Relaxed crystal structures

Mn6Co5Ga (Cm), relaxed in r2SCAN:
{"group": "Cm", "cell": {"a": 12.213, "b": 4.05, "c": 5.787, "beta": 89.91}, "sites": [["Ga", "2a", 0, 0, 0], ["Mn", "2a", 0.3441, 0, 0.0009], ["Mn", "2a", 0.6709, 0, -0.0042], ["Mn", "2a", 0.0018, 0, 0.5088], ["Mn", "2a", 0.3426, 0, 0.5112], ["Mn", "2a", 0.6727, 0, 0.5173], ["Mn", "2a", 0.176, 0, 0.2617], ["Co", "2a", 0.1735, 0, 0.7568], ["Co", "2a", 0.8362, 0, 0.2585], ["Co", "2a", 0.8366, 0, 0.7545], ["Co", "2a", 0.5072, 0, 0.2603], ["Co", "2a", 0.5071, 0, 0.7509]]}

Mn5Co6Ge (Immm), relaxed in r2SCAN:
{"group": "Immm", "cell": {"a": 4.013, "b": 5.69, "c": 12.062}, "sites": [["Mn", "2a", 0, 0, 0], ["Mn", "4i", 0, 0, 0.3332], ["Mn", "4j", 0.5, 0, 0.1667], ["Co", "4h", 0, 0.251, 0.5], ["Co", "8l", 0, 0.2497, 0.1672], ["Ge", "2d", 0.5, 0, 0.5]]}
